Relaxed structures from a DFT study of an O vacancy near the interface of amorphous HfO2 on amorphous InGaZnO4

They can include metastable forms and reference structures, such as a clean host or a free molecule. Learned potentials proposed many of the starting structures, and made any amorphous part.

A periodic cell (Ga20Hf40In20O159Zn20, charge +1, net moment 1 μB), relaxed in r2SCAN:
259
Lattice="11 0 0 0 11 0 0 0 26.3517" pbc="T T T"
O 7.938 1.065 0.078
O 6.114 8.39 0.099
In 1.796 9.302 0.248
O 5.257 0.065 0.441
O 4.424 5.702 0.427
Ga 0.9 4.344 0.703
O 3.51 8.259 0.667
O 10.369 5.552 0.776
In 9.605 2.139 0.936
Zn 5.303 2.006 1.003
O 0.292 7.908 1.11
O 7.667 9.783 1.534
Zn 7.03 7.495 1.593
O 7.22 5.421 1.703
In 4.917 9.566 1.828
O 0.791 10.265 1.838
In 1.92 1.041 1.881
In 9.737 9.524 1.872
O 0.782 2.839 1.953
O 1.876 5.375 1.962
Zn 7.34 0.591 2.127
O 3.695 2.164 2.15
Ga 9.052 5.503 2.179
In 3.71 6.585 2.212
O 8.835 7.442 2.289
O 6.654 2.389 2.407
Ga 0.737 6.789 2.515
O 9.329 0.806 2.637
O 9.258 3.65 2.615
O 5.424 7.74 2.778
O 3.256 10.48 2.764
Zn 2.988 3.772 2.866
Zn 6.274 4.189 2.946
O 2.079 7.832 3.146
O 4.562 4.859 3.436
O 5.883 10.833 3.411
Ga 1.702 9.637 3.538
O 10.502 5.922 3.601
Zn 4.303 0.973 3.674
In 0.137 3.833 3.764
Zn 8.222 2.476 3.921
O 10.378 9.239 3.924
O 1.239 0.651 4.037
O 2.021 4.024 4.549
In 10.219 0.332 4.569
O 7.711 5.96 4.599
In 9.172 7.566 4.552
In 5.873 7.149 4.742
O 3.781 6.8 4.929
Ga 6.85 10.361 4.876
O 7.34 8.64 4.999
O 6.825 3.279 5.078
O 8.186 0.675 5.209
O 10.164 2.669 5.158
O 3.791 1.79 5.342
O 2.241 9.521 5.343
In 3.715 4.766 5.5
In 2.079 0.647 6.002
Ga 7.317 4.795 5.988
Ga 3.063 8.045 6.024
Zn 5.461 2.187 6.087
O 5.969 0.104 6.348
O 5.668 5.555 6.401
O 0.035 10.657 6.42
O 9.907 7.479 6.544
O 4.777 8.505 6.73
Zn 0.396 8.733 6.793
Ga 10.649 3.114 6.895
Ga 7.725 1.005 7.056
O 1.863 7.443 7.254
O 1.03 1.955 7.437
O 3.3 4.423 7.535
O 0.071 4.795 7.527
O 8.359 4.88 7.512
Ga 4.825 10.183 7.478
O 9.216 2.17 7.69
Ga 9.738 6.123 7.739
Zn 5.605 7.03 7.689
O 3.095 10.761 7.698
O 6.478 2.263 7.767
Zn 1.794 5.648 7.978
O 8.423 10.571 7.971
In 10.402 0.355 8.269
O 7.207 7.324 8.701
O 0.507 9.449 8.816
Zn 2.151 2.332 8.913
Ga 4.558 4.431 8.937
In 7.995 3.363 9.03
O 5.661 10.421 9.103
O 4.551 6.329 9.207
Ga 2.253 10.022 9.222
In 7.497 9.268 9.256
Zn 5.581 1.415 9.486
O 4.002 2.749 9.54
O 10.089 6.734 9.537
O 6.244 4.439 9.896
O 3.549 8.899 9.895
O 2.038 5.849 9.995
O 2.127 0.568 10.154
O 10.138 0.913 10.168
Ga 10.687 8.459 10.175
O 7.286 1.853 10.352
Ga 3.263 7.155 10.383
In 6.362 6.539 10.502
O 1.29 2.92 10.634
O 9.086 9.268 10.719
O 9.046 3.917 10.834
Ga 9.571 5.66 10.999
Ga 4.846 9.929 10.998
O 6.351 8.72 11.097
Ga 1.548 4.599 11.246
O 4.949 0.764 11.321
O 1.113 8.406 11.32
In 8.552 0.569 11.434
Zn 0.641 1.047 11.369
In 3.288 1.966 11.479
Zn 6.691 3.183 11.712
O 8.101 6.484 11.765
O 4.459 6.705 11.829
O 0.044 5.314 12.092
O 3.052 4.027 12.239
In 8.139 8.546 12.6
O 4.023 9.413 12.584
O 10.264 1.025 12.789
In 9.71 3.07 12.804
Ga 4.3 5.179 12.838
O 2.204 1.001 12.996
O 7.788 2.19 13.016
O 5.934 4.373 13.039
Ga 0.868 8.299 13.11
O 7.698 10.566 13.063
Zn 5.202 8.123 13.27
O 10.109 8.674 13.464
O 1.656 6.657 13.599
Zn 7.38 5.731 13.689
O 9.195 4.764 13.933
Zn 3.141 10.332 13.924
O 0.607 3.358 13.981
O 6.877 7.611 13.967
Zn 10.099 10.506 14.053
Hf 0.267 5.29 14.26
Hf 7.382 0.966 14.625
O 4.127 5.608 14.638
O 1.768 8.92 14.684
Hf 1.869 1.831 14.824
O 4.424 8.282 15.139
Hf 2.815 7.107 15.271
O 0.474 0.117 15.355
O 5.773 2.142 15.371
O 3.184 0.38 15.547
O 8.827 10.938 15.531
O 8.73 2.5 15.619
Hf 5.148 4.051 15.556
O 6.949 5.069 15.581
O 6.078 10.641 15.624
O 3.176 3.126 15.724
O 10.142 6.018 15.828
O 1.63 5.478 15.897
Hf 8.794 4.467 16.109
O 0.77 2.232 16.454
Hf 5.808 8.779 16.466
Hf 10.014 1.215 16.595
Hf 1.036 9.662 16.749
Hf 4.793 0.818 16.762
O 7.51 7.904 16.981
O 2.206 7.843 17.091
O 10.625 8.203 17.203
Hf 0.458 6.331 17.43
O 5.213 4.339 17.476
O 10.815 4.261 17.482
Hf 1.932 3.435 17.58
O 5.001 7.394 17.799
O 4.816 9.987 17.828
O 10.429 10.613 17.822
O 8.147 4.717 17.934
O 6.038 1.482 18.192
O 3.52 2.121 18.176
Hf 6.673 6.132 18.23
Hf 8.906 8.759 18.243
O 2.183 10.387 18.165
O 9.388 1.953 18.364
O 2.045 5.259 18.571
O 7.902 10.431 18.74
Hf 3.479 8.562 18.922
O 1.14 2.373 19.079
Hf 5.251 3.211 19.234
Hf 10.026 3.735 19.301
O 10.568 6.098 19.291
O 8.057 7.202 19.32
Hf 9.735 0.409 19.716
Hf 2.594 0.897 19.698
O 1.634 7.891 19.693
O 5.816 5.313 19.782
Hf 6.516 0.462 19.984
O 9.932 9.051 20.003
O 6.901 2.56 20.293
O 4.625 1.347 20.391
O 8.67 4.689 20.426
Hf 1.407 5.884 20.406
O 3.239 10.002 20.432
O 4.275 7.627 20.546
O 0.616 0.14 20.56
O 9.825 2.212 20.787
O 4.113 3.844 20.782
O 0.422 4.196 20.863
Hf 9.259 6.56 20.933
O 8.239 0.292 21.104
Hf 0.702 9.143 21.098
O 6.105 9.939 21.411
O 2.358 1.938 21.48
Hf 4.69 5.757 21.584
O 0.147 7.056 21.745
Hf 0.486 2.334 21.905
Hf 7.676 3.623 21.854
O 8.04 7.792 21.931
O 2.588 6.009 21.992
Hf 4.245 9.237 22.179
O 6.531 5.228 22.281
Hf 4.194 2.365 22.355
Hf 7.989 9.748 22.447
O 2.145 8.743 22.514
O 10.15 9.555 22.593
O 4.123 0.215 22.814
O 8.933 5.453 22.795
O 6.242 2.474 22.912
O 5.13 7.401 23.018
O 4.181 4.315 23.209
O 8.825 2.843 23.337
O 0.624 0.847 23.451
Hf 1.59 7.032 23.478
O 0.512 3.438 23.562
Hf 7.273 6.712 23.569
O 8.573 0.069 24.063
O 7.259 8.764 24.117
O 3.335 2.113 24.307
Hf 9.744 4.419 24.418
Hf 10.461 10.441 24.424
O 0.131 6.053 24.537
O 4.001 9.249 24.475
O 6.18 0.323 24.559
Hf 7.367 2.009 24.618
O 2.987 6.368 24.703
Hf 4.183 0.217 24.853
O 5.92 5.854 24.88
O 0.688 8.638 24.875
Hf 1.265 2.051 25.009
Hf 4.032 4.355 25.184
O 8.562 6.361 25.174
Hf 4.628 7.439 25.324
O 8.245 3.652 25.63
O 5.604 3.081 25.749
Hf 7.311 10.038 25.804
O 10.776 3.29 25.918
Hf 10.21 7.279 25.853
O 9.356 9.234 25.918
O 10.872 0.778 25.951
O 2.288 3.703 25.995
O 2.439 0.364 26.087
Zn 6.809 4.806 26.282

A periodic cell (Ga20Hf40In20O159Zn20), relaxed in r2SCAN:
259
Lattice="11 0 0 0 11 0 0 0 26.3517" pbc="T T T"
O 7.917 1.009 0.061
O 6.096 8.359 0.095
In 1.756 9.275 0.256
O 4.433 5.678 0.443
O 5.212 0.064 0.473
Ga 0.898 4.324 0.715
O 3.48 8.237 0.678
In 9.565 2.138 0.893
O 10.386 5.564 0.877
Zn 5.263 2.001 1.017
O 0.231 7.93 1.13
O 7.642 9.753 1.532
Zn 7.012 7.483 1.598
O 7.208 5.403 1.7
In 4.871 9.552 1.832
O 0.766 10.272 1.849
In 1.899 1.029 1.901
In 9.715 9.543 1.866
O 0.782 2.839 1.987
O 1.87 5.363 1.976
Zn 7.297 0.579 2.068
O 3.677 2.143 2.199
Ga 9.024 5.496 2.239
In 3.673 6.584 2.208
O 8.811 7.44 2.319
O 6.648 2.404 2.375
Ga 0.686 6.76 2.493
O 9.291 0.819 2.626
O 9.243 3.64 2.643
O 5.397 7.733 2.779
O 3.217 10.44 2.819
Zn 2.967 3.758 2.907
Zn 6.216 4.198 2.93
O 2.017 7.819 3.143
O 5.856 10.848 3.394
O 4.521 4.879 3.469
O 10.482 5.918 3.643
Ga 1.629 9.616 3.571
Zn 4.238 0.923 3.722
In 0.121 3.833 3.786
Zn 8.149 2.462 3.865
O 10.356 9.285 3.932
O 1.221 0.652 4.07
In 9.154 7.602 4.545
In 10.191 0.387 4.579
O 2.006 4.035 4.587
O 7.691 6 4.574
In 5.84 7.191 4.751
O 3.736 6.86 4.948
Ga 6.831 10.397 4.86
O 6.771 3.321 5.025
O 7.317 8.676 4.994
O 8.153 0.728 5.197
O 10.196 2.684 5.213
O 3.735 1.749 5.385
O 2.108 9.488 5.408
In 3.659 4.851 5.541
Ga 7.294 4.824 5.946
In 2.002 0.654 6.075
Zn 5.421 2.213 6.052
Ga 3.033 8.065 6.102
O 5.933 0.146 6.308
O 5.66 5.615 6.368
O 9.926 7.529 6.505
O 10.962 10.76 6.461
O 4.767 8.542 6.729
Zn 0.394 8.813 6.791
Ga 10.651 3.144 6.949
Ga 7.689 1.036 7.057
O 1.84 7.472 7.336
O 8.372 4.913 7.44
Ga 4.792 10.234 7.465
O 1.007 1.985 7.56
O 3.292 4.49 7.566
O 0.073 4.834 7.555
O 9.199 2.207 7.725
O 6.463 2.335 7.697
Ga 9.742 6.176 7.698
Zn 5.663 7.075 7.693
O 3.043 10.744 7.74
O 8.393 10.613 7.97
Zn 1.779 5.697 8.116
In 10.332 0.413 8.369
O 7.268 7.352 8.678
O 0.476 9.552 8.801
Zn 2.16 2.385 9.014
In 7.921 3.424 8.98
Ga 4.536 4.502 9.009
O 5.659 10.518 9.025
O 4.573 6.392 9.15
In 7.436 9.317 9.269
Ga 2.224 10.041 9.321
Zn 5.497 1.455 9.498
O 10.165 6.82 9.452
O 3.996 2.809 9.56
O 6.253 4.541 9.9
O 3.512 8.931 10.008
O 2.109 5.877 10.108
O 2.062 0.608 10.222
Ga 10.651 8.553 10.152
O 9.946 0.962 10.309
O 7.184 1.947 10.326
Ga 3.4 7.14 10.426
In 6.44 6.662 10.57
O 9.046 9.295 10.681
O 1.363 2.979 10.768
O 8.962 4.05 10.75
Ga 9.606 5.779 10.91
O 6.266 8.786 10.981
Ga 4.799 9.925 11.113
O 4.827 0.753 11.25
Zn 0.56 1.123 11.299
O 1.044 8.719 11.315
In 8.279 0.552 11.483
Ga 1.67 4.657 11.458
In 3.286 2.013 11.636
Zn 6.899 3.406 11.69
O 8.215 6.626 11.726
O 4.625 6.704 11.788
O 0.012 5.301 11.985
O 3.316 4.087 12.181
In 9.822 3.283 12.662
O 4.128 9.464 12.791
O 7.995 2.188 12.889
Ga 4.44 5.296 12.925
In 8.804 8.697 12.899
O 6.998 10.706 12.937
O 10.703 1.388 13.002
Ga 1.147 8.224 13.047
O 6.188 4.555 13.117
O 2.445 1.128 13.331
O 2.122 6.625 13.374
O 10.52 7.467 13.515
Zn 5.731 8.768 13.497
O 0.809 3.764 13.728
Zn 7.643 5.971 13.696
O 7.261 7.811 13.923
Zn 10.048 10.709 13.866
O 9.213 4.8 13.996
Zn 3.24 10.468 14.122
Hf 0.246 5.696 14.213
Hf 6.943 1.06 14.453
Hf 1.152 1.993 14.594
O 5.133 2.15 14.731
O 1.887 8.895 14.651
O 4.358 5.543 14.753
Hf 3.126 7.177 15.213
O 8.538 0.133 15.262
Hf 5.765 4.043 15.341
O 4.764 8.362 15.308
O 0.349 0.185 15.441
O 7.515 2.852 15.518
O 10.282 2.572 15.61
O 1.698 5.778 15.763
O 5.843 10.912 15.807
O 2.407 2.579 16.028
O 7.134 5.418 15.963
O 10.206 5.917 15.985
O 3.083 10.911 16.019
Hf 9.035 4.205 16.087
Hf 4.435 1.355 16.545
Hf 9.699 0.933 16.598
Hf 1.369 9.76 16.715
Hf 5.91 9.067 16.798
O 7.638 8.141 16.912
O 4.881 3.561 17.023
O 2.497 7.9 17.095
O 10.877 8.216 17.121
Hf 0.659 6.355 17.409
O 0.11 4.147 17.526
Hf 1.962 3.346 17.811
O 5.196 7.4 17.844
O 10.599 10.585 17.821
O 8.507 4.605 17.949
Hf 6.971 6.173 17.954
O 5.876 1.354 18.054
Hf 9.167 8.751 18.147
O 9.307 1.946 18.282
O 3.455 2.03 18.406
O 2.292 10.222 18.391
O 8.106 10.466 18.455
O 2.241 5.238 18.604
O 5.161 9.846 18.589
O 1.004 2.038 18.959
Hf 3.608 8.424 18.992
Hf 5.3 3.104 19.102
Hf 9.981 3.71 19.213
O 5.977 5.01 19.162
O 8.254 7.179 19.172
O 10.658 6.029 19.268
Hf 9.76 0.397 19.677
O 1.688 7.774 19.696
Hf 6.358 0.209 19.755
Hf 2.598 0.729 19.799
O 10.046 9.019 19.975
O 6.91 2.4 20.173
Hf 1.434 5.803 20.4
O 4.641 1.191 20.459
O 8.735 4.679 20.486
O 4.285 7.423 20.613
O 3.082 9.831 20.647
O 0.596 0.127 20.692
O 0.502 4.051 20.747
O 9.743 2.179 20.763
O 4.298 3.812 20.774
O 8.175 0.082 20.902
Hf 9.302 6.566 20.891
Hf 0.83 9.085 21.078
O 2.359 1.983 21.456
O 6.044 9.834 21.471
Hf 7.629 3.479 21.696
Hf 4.63 5.659 21.691
O 0.172 7 21.741
O 7.993 7.753 21.845
Hf 0.452 2.248 21.856
O 6.553 5.189 22.122
O 2.539 5.87 22.062
Hf 4.208 2.286 22.332
Hf 4.239 9.189 22.282
Hf 7.967 9.701 22.386
O 2.125 8.636 22.633
O 10.133 9.498 22.593
O 8.965 5.536 22.839
O 4.074 0.172 22.861
O 6.229 2.413 22.89
O 5.109 7.324 23.099
O 4.184 4.249 23.237
O 8.771 2.833 23.262
O 0.638 0.794 23.456
O 0.455 3.375 23.526
Hf 7.28 6.66 23.527
Hf 1.548 6.934 23.503
O 8.549 0.06 24.01
O 7.293 8.695 24.099
O 3.324 2.08 24.322
Hf 9.723 4.367 24.351
Hf 10.44 10.392 24.382
O 4.016 9.219 24.522
O 6.157 0.271 24.572
Hf 7.363 1.946 24.574
O 0.101 5.987 24.607
O 2.975 6.311 24.734
Hf 4.159 0.2 24.893
O 5.927 5.768 24.858
O 0.639 8.588 24.905
Hf 1.24 2.029 24.999
Hf 4.042 4.297 25.211
O 8.508 6.306 25.234
Hf 4.628 7.371 25.325
O 8.271 3.56 25.619
O 5.607 3.034 25.754
Hf 7.304 9.979 25.78
O 10.829 0.78 25.928
O 10.781 3.308 25.924
Hf 10.162 7.237 25.878
O 9.326 9.218 25.913
O 2.293 3.657 26.024
O 2.407 0.34 26.116
Zn 6.886 4.79 26.252

A periodic cell (Ga20Hf40In20O159Zn20, charge +1, net moment 1 μB), relaxed in r2SCAN:
259
Lattice="11 0 0 0 11 0 0 0 26.3517" pbc="T T T"
O 7.897 1.021 0.049
O 6.094 8.365 0.086
In 1.756 9.283 0.251
O 4.426 5.689 0.438
O 5.206 0.065 0.46
Ga 0.89 4.333 0.717
O 3.482 8.248 0.679
In 9.548 2.152 0.892
O 10.373 5.569 0.869
Zn 5.278 2.003 1.01
O 0.244 7.933 1.121
O 7.638 9.762 1.524
Zn 7.021 7.515 1.605
O 7.214 5.428 1.699
In 4.877 9.564 1.837
O 0.776 10.279 1.843
In 1.909 1.04 1.903
In 9.72 9.56 1.866
O 0.788 2.848 1.982
O 1.869 5.375 1.971
Zn 7.308 0.583 2.082
O 3.688 2.159 2.182
Ga 9.027 5.512 2.248
In 3.681 6.593 2.218
O 8.825 7.46 2.311
O 6.657 2.411 2.373
Ga 0.698 6.777 2.497
O 9.303 0.813 2.608
O 9.248 3.651 2.645
O 5.405 7.747 2.783
O 3.232 10.457 2.82
Zn 2.97 3.767 2.902
Zn 6.22 4.207 2.903
O 2.032 7.829 3.153
O 5.873 10.857 3.406
O 4.532 4.886 3.452
O 10.489 5.935 3.641
Ga 1.646 9.628 3.568
Zn 4.268 0.952 3.706
In 0.135 3.849 3.78
Zn 8.159 2.484 3.871
O 10.379 9.296 3.93
O 1.244 0.655 4.061
In 9.174 7.621 4.548
In 10.214 0.399 4.567
O 2.02 4.038 4.591
O 7.71 6.015 4.576
In 5.862 7.202 4.754
Ga 6.854 10.412 4.87
O 6.799 3.326 5.048
O 3.762 6.849 4.962
O 7.338 8.69 5.01
O 8.181 0.742 5.194
O 10.227 2.67 5.198
O 3.774 1.775 5.373
O 2.138 9.497 5.413
In 3.7 4.822 5.534
Ga 7.313 4.842 5.948
In 2.053 0.671 6.049
Zn 5.446 2.232 6.075
Ga 3.058 8.068 6.093
O 5.989 0.153 6.349
O 5.675 5.616 6.386
O 9.955 7.559 6.517
O 0.008 10.755 6.45
O 4.78 8.553 6.751
Zn 0.443 8.824 6.772
Ga 10.697 3.138 6.922
Ga 7.743 1.076 7.048
O 1.881 7.491 7.36
O 0.116 4.832 7.509
O 8.389 4.952 7.453
Ga 4.858 10.235 7.491
O 1.05 1.98 7.555
O 3.325 4.477 7.586
O 9.239 2.231 7.721
O 6.49 2.342 7.729
Ga 9.801 6.17 7.668
Zn 5.589 7.054 7.713
O 3.128 10.817 7.737
O 8.449 10.66 7.99
Zn 1.813 5.69 8.068
In 10.413 0.427 8.336
O 7.215 7.352 8.69
O 0.585 9.575 8.844
Zn 2.175 2.404 9.02
In 7.975 3.476 8.969
Ga 4.516 4.508 9.046
O 5.71 10.485 9.099
In 7.536 9.295 9.206
O 4.551 6.411 9.265
Ga 2.337 10.097 9.284
O 10.205 6.781 9.449
Zn 5.567 1.465 9.471
O 4.021 2.789 9.609
O 6.249 4.523 9.957
O 3.618 8.979 10.003
O 2.125 5.818 10.076
Ga 10.803 8.479 10.138
O 2.191 0.612 10.281
O 10.107 0.981 10.275
O 7.26 1.987 10.289
In 6.375 6.631 10.53
Ga 3.24 7.23 10.483
O 9.184 9.262 10.625
O 1.313 2.965 10.756
O 9.123 3.982 10.758
Ga 9.662 5.729 10.899
O 6.442 8.79 11.073
Ga 4.923 9.962 11.094
O 1.26 8.359 11.277
In 8.421 0.656 11.36
O 5.048 0.798 11.353
Zn 0.665 1.098 11.366
Ga 1.609 4.633 11.405
In 3.385 1.987 11.62
Zn 6.788 3.334 11.688
O 8.192 6.505 11.684
O 4.524 6.818 11.894
O 0.065 5.508 12.085
O 3.261 4.088 12.178
In 8.268 8.559 12.475
In 9.784 3.134 12.668
O 4.218 9.523 12.766
O 7.881 2.187 12.92
Ga 4.428 5.271 12.855
O 10.607 1.179 13.015
O 7.784 10.572 12.974
O 6.13 4.524 13.105
Ga 1.016 8.33 13.093
O 2.454 1.045 13.239
O 10.241 8.724 13.37
Zn 5.38 8.239 13.472
O 0.825 3.578 13.612
O 1.822 6.683 13.578
Zn 7.675 5.824 13.73
O 7.082 7.615 13.88
O 9.253 4.671 14.004
Zn 9.97 10.517 14.003
Zn 3.318 10.414 14.154
Hf 0.369 5.397 14.257
Hf 7.123 0.964 14.54
Hf 1.218 1.816 14.61
O 4.25 5.55 14.696
O 1.869 8.919 14.687
O 5.354 2.188 14.785
Hf 5.576 4.131 15.319
Hf 2.983 7.156 15.312
O 4.629 8.302 15.325
O 8.578 10.819 15.397
O 0.317 0.152 15.465
O 10.501 2.594 15.64
O 5.809 10.853 15.719
O 7.956 2.367 15.774
O 2.487 2.603 15.915
O 7.154 5.199 15.881
O 1.736 5.55 15.869
O 10.238 5.927 15.875
O 3.033 10.965 15.988
Hf 9.114 4.144 16.142
Hf 4.445 1.358 16.522
Hf 9.615 1.036 16.566
Hf 1.258 9.762 16.744
Hf 5.859 9.027 16.788
O 7.576 8.078 16.888
O 4.827 3.606 17.021
O 2.367 7.842 17.124
O 10.8 8.21 17.119
Hf 0.593 6.348 17.441
O 0.023 4.188 17.504
Hf 1.933 3.391 17.699
O 5.14 7.358 17.806
O 10.479 10.61 17.801
O 8.508 4.649 17.937
O 5.822 1.348 18.023
Hf 6.97 6.141 17.956
Hf 9.085 8.777 18.136
O 9.286 1.966 18.313
O 3.401 2.055 18.341
O 2.224 10.236 18.368
O 5.111 9.825 18.543
O 7.981 10.44 18.494
O 2.18 5.216 18.616
O 0.978 2.128 18.896
Hf 3.568 8.415 19.019
Hf 5.246 3.092 19.111
O 5.976 4.979 19.136
O 8.206 7.175 19.169
Hf 9.99 3.709 19.26
O 10.626 6.028 19.271
Hf 9.709 0.4 19.676
O 1.646 7.777 19.698
Hf 6.325 0.195 19.762
Hf 2.555 0.764 19.763
O 9.998 9.038 19.949
O 6.863 2.378 20.157
O 4.58 1.212 20.416
Hf 1.408 5.808 20.426
O 8.698 4.67 20.481
O 0.565 0.146 20.647
O 4.247 7.409 20.599
O 3.069 9.849 20.611
O 9.726 2.176 20.777
O 4.277 3.832 20.778
O 0.459 4.069 20.784
O 8.135 0.107 20.914
Hf 9.265 6.562 20.908
Hf 0.777 9.1 21.073
O 2.319 1.996 21.428
O 6.008 9.843 21.441
Hf 7.577 3.47 21.687
Hf 4.597 5.669 21.735
O 0.138 7.013 21.734
O 7.963 7.767 21.834
Hf 0.422 2.242 21.883
O 6.529 5.196 22.118
O 2.507 5.885 22.08
Hf 4.166 2.294 22.331
Hf 4.199 9.211 22.282
Hf 7.945 9.715 22.388
O 2.096 8.658 22.606
O 10.114 9.514 22.57
O 4.054 0.183 22.846
O 8.949 5.563 22.835
O 6.185 2.413 22.872
O 5.085 7.344 23.09
O 4.152 4.256 23.247
O 8.72 2.859 23.259
O 0.626 0.796 23.451
O 0.426 3.377 23.536
Hf 7.263 6.674 23.526
Hf 1.522 6.965 23.523
O 8.534 0.059 24.004
O 7.275 8.703 24.09
O 3.292 2.077 24.302
Hf 9.701 4.375 24.355
Hf 10.419 10.398 24.385
O 3.984 9.233 24.513
O 6.14 0.275 24.555
Hf 7.317 1.971 24.584
O 0.075 5.999 24.601
O 2.953 6.337 24.737
O 5.904 5.779 24.844
Hf 4.143 0.212 24.891
O 0.627 8.594 24.897
Hf 1.224 2.032 25.009
Hf 4.035 4.311 25.227
O 8.485 6.307 25.237
Hf 4.612 7.39 25.332
O 8.255 3.572 25.626
O 5.592 3.021 25.725
Hf 7.291 9.994 25.778
O 10.809 0.78 25.917
O 10.766 3.315 25.926
Hf 10.146 7.243 25.889
O 9.314 9.22 25.906
O 2.282 3.665 26.016
O 2.395 0.355 26.111
Zn 6.915 4.857 26.238
